Crystal record: RaAuSF (P4/nmm)

This crystal was modelled from RaAgSF (P4/nmm; itself a constructed crystal) by replacing Ag by Au.

The geometry is from HSE06 (our DFT code, 540 eV cutoff) under symmetry constraints. Single-point runs followed with LDA+SOC (VASP). Values from r2SCAN (our DFT code) follow a separate relaxation.

Computing times, on virtual CPUs of a shared AMD EPYC server
Method | k-points | One run
HSE06 (our DFT code) | 6×6×3 | 54 s on 4 CPUs
HSE06 (VASP) | 4×4×2 | not given
r2SCAN (our DFT code) | 6×6×3 | 46 s on 1 CPU
LDA+SOC (VASP) | 6×6×3 | not given
SCAN (VASP) | 6×6×3 | not given
MS-PBEl (VASP) | 6×6×3 | not given
HISS (our DFT code) | 4×4×2 | 59 s on 2 CPUs
One run is the wall time to compute the 8-atom cell from scratch, at fixed geometry with those k-points, plus any analysis of its bands, orbitals and charges, which differs between methods. Semilocal runs correct the energies, forces and stresses of HSE06 (VASP) and HISS (our DFT code) for a coarse k-mesh, and a single run's time leaves them out.

The formation energy's elemental references include the S8 molecule.

Property | Method and value
Band gap (eV) | HSE06 gives 1.25, r2SCAN gives 0.66, LDA+SOC gives 0.05
Formation energy (eV/atom) | HSE06 gives −1.921, r2SCAN gives −2.023
Volume per atom (Å³) | HSE06 gives 22.20, r2SCAN gives 22.20
Harmonic-mean electron mass (m_e) | r2SCAN gives 0.279
Harmonic-mean hole mass (m_e) | r2SCAN gives 0.69

In HSE06 the gap is direct; the valence edge is mainly S p and Au d; the conduction edge is mainly S p, Au s and S s. PBEsol in our DFT code disagrees on the harmonic-mean hole mass, giving 0.42 m_e. The hybrid HISS in our DFT code disagrees on the band gap, giving 1.63 eV.

At 0 K, PBEsol in our DFT code finds it unstable, with imaginary vibration at the zone centre (down to 108i cm⁻¹).

The crystal is tetragonal (P4/nmm). Its primitive cell in JSON:
{"lattice_angstrom": [[4.3484, 0.0, 0.0], [0.0, 4.3484, 0.0], [0.0, 0.0, 9.3942]], "species": ["F", "F", "S", "S", "Au", "Au", "Ra", "Ra"], "fractional": [[0.0, 0.0, 0.5], [0.5, 0.5, 0.5], [0.5, 0.0, 0.8322], [0.0, 0.5, 0.1678], [0.0, 0.0, 0.0], [0.5, 0.5, 0.0], [0.5, 0.0, 0.3269], [0.0, 0.5, 0.6731]]}

Ra has 4 F at 2.72 Å.